Relaxed structures: InP/In0.3125Al0.5Ga0.1875As on In0.3125Al0.5Ga0.1875As(001)

Each layer is strained to the substrate's lattice, and an alloy is one quasirandom cell.

Bulk InP, strained in its (001) plane (InP), relaxed in r2SCAN+rVV10:
{"group": "I-4m2", "cell": {"a": 4.097, "c": 5.984}, "sites": [["In", "2a", 0, 0, 0], ["P", "2d", 0, 0.5, 0.75]]}

Bulk In0.3125Al0.5Ga0.1875As, strained in its (001) plane (8 Al, 16 As, 3 Ga and 5 In atoms), relaxed in r2SCAN+rVV10:
32
Lattice="8.1939 0 0 0 8.1939 0 0 0 11.5716" pbc="T T T"
In 4.097 0.001 0.673
In 8.193 0 0.677
Al 4.097 4.095 0.671
Ga 8.192 4.094 0.664
As 6.133 4.008 2.062
As 2.06 4.19 2.059
As 6.144 0.101 2.263
As 2.049 8.09 2.263
In 2.069 2.099 3.638
Ga 6.129 2.107 3.642
Al 2.067 6.087 3.641
In 6.126 6.096 3.645
As 8.1 2.156 5.087
As 0.099 6.033 5.087
As 4.191 2.06 5.175
As 3.999 6.136 5.177
In -0.001 -0.001 6.557
Al 4.099 0.002 6.566
Al 4.097 4.097 6.553
Al 8.192 4.096 6.553
As 2.048 4.081 7.931
As 6.144 4.119 7.931
As 2.144 0.005 8.065
As 6.053 8.186 8.063
Al 2.062 2.091 9.371
Ga 6.132 2.102 9.375
Al 2.064 6.095 9.376
Al 6.132 6.105 9.383
As 0.011 2.138 10.739
As 8.185 6.053 10.739
As 4.084 2.155 10.76
As 4.107 6.037 10.762

A superlattice of the two layers (10 Al, 24 As, 5 Ga, 33 In and 24 P atoms), relaxed in r2SCAN:
96
Lattice="8.194 0 0 0 8.194 0 0 0 35.3107" pbc="T T T"
In 4.099 8.193 0.744
In 8.192 8.192 0.746
In 4.098 4.096 0.793
In 8.191 4.096 0.801
P 2.048 0.016 2.243
P 6.145 8.177 2.246
P 2.049 4.08 2.28
P 6.143 4.112 2.283
In 6.145 2.039 3.742
In 2.048 6.153 3.741
In 2.048 2.039 3.768
In 6.145 6.153 3.769
P 4.103 2.044 5.246
P 8.186 2.044 5.246
P 0.007 6.148 5.246
P 4.089 6.148 5.246
In -0.001 -0.001 6.738
In 4.096 -0.001 6.737
In -0.001 4.096 6.736
In 4.096 4.096 6.734
P 2.048 0 8.224
P 2.048 4.096 8.23
P 6.144 4.097 8.23
P 6.144 8.193 8.224
In 2.049 2.043 9.717
In 6.144 2.043 9.717
In 2.049 6.15 9.717
In 6.144 6.151 9.717
P 0 2.035 11.207
P 4.095 2.034 11.211
P 4.097 6.16 11.21
P 8.192 6.159 11.207
In 0 0 12.722
In 4.096 0 12.729
In 0 4.097 12.67
In 4.097 4.097 12.673
P 6.149 0.007 14.231
P 2.046 4.106 14.151
P 6.147 4.089 14.151
P 2.044 8.186 14.232
In 2.044 2.086 15.665
In 6.15 2.086 15.695
In 2.044 6.108 15.697
In 6.15 6.109 15.666
P 0.018 2.15 17.188
P 4.08 2.144 17.171
P 4.116 6.05 17.173
P 8.175 6.045 17.19
Al 4.096 4.095 18.515
In 0.001 0.002 18.568
In 4.097 0.002 18.555
Ga 0 4.096 18.559
As 6.121 4.008 19.925
As 2.074 4.196 19.923
As 6.142 0.103 20.14
As 2.053 8.092 20.142
In 2.074 2.107 21.498
Ga 6.125 2.111 21.504
Al 2.072 6.087 21.505
In 6.122 6.092 21.506
As 8.101 2.161 22.939
As 0.099 6.03 22.938
As 4.191 2.062 23.034
As 4 6.136 23.036
In 0 -0.001 24.399
Al 4.1 0.003 24.414
Al 4.098 4.098 24.401
Al 8.193 4.096 24.401
As 2.049 4.082 25.768
As 6.145 4.119 25.768
As 2.145 0.006 25.904
As 6.054 8.187 25.902
Al 2.065 2.093 27.201
Ga 6.131 2.104 27.206
Al 2.067 6.094 27.205
Al 6.13 6.104 27.212
As 0.013 2.139 28.555
As 4.083 2.162 28.589
As 4.108 6.029 28.588
As 8.187 6.052 28.552
In 0 -0.001 30.05
Ga 8.193 4.095 30.043
In 4.096 0 30.052
Al 4.097 4.095 30.078
As 2.043 4.188 31.449
As 6.151 4.011 31.451
As 6.146 0.098 31.628
As 2.047 8.089 31.63
In 2.047 2.09 33.015
Ga 6.153 2.098 33.01
Al 2.041 6.096 33.013
In 6.147 6.104 33.024
As 4.199 2.074 34.479
As 8.096 2.072 34.485
As 0.102 6.119 34.487
As 3.991 6.118 34.48
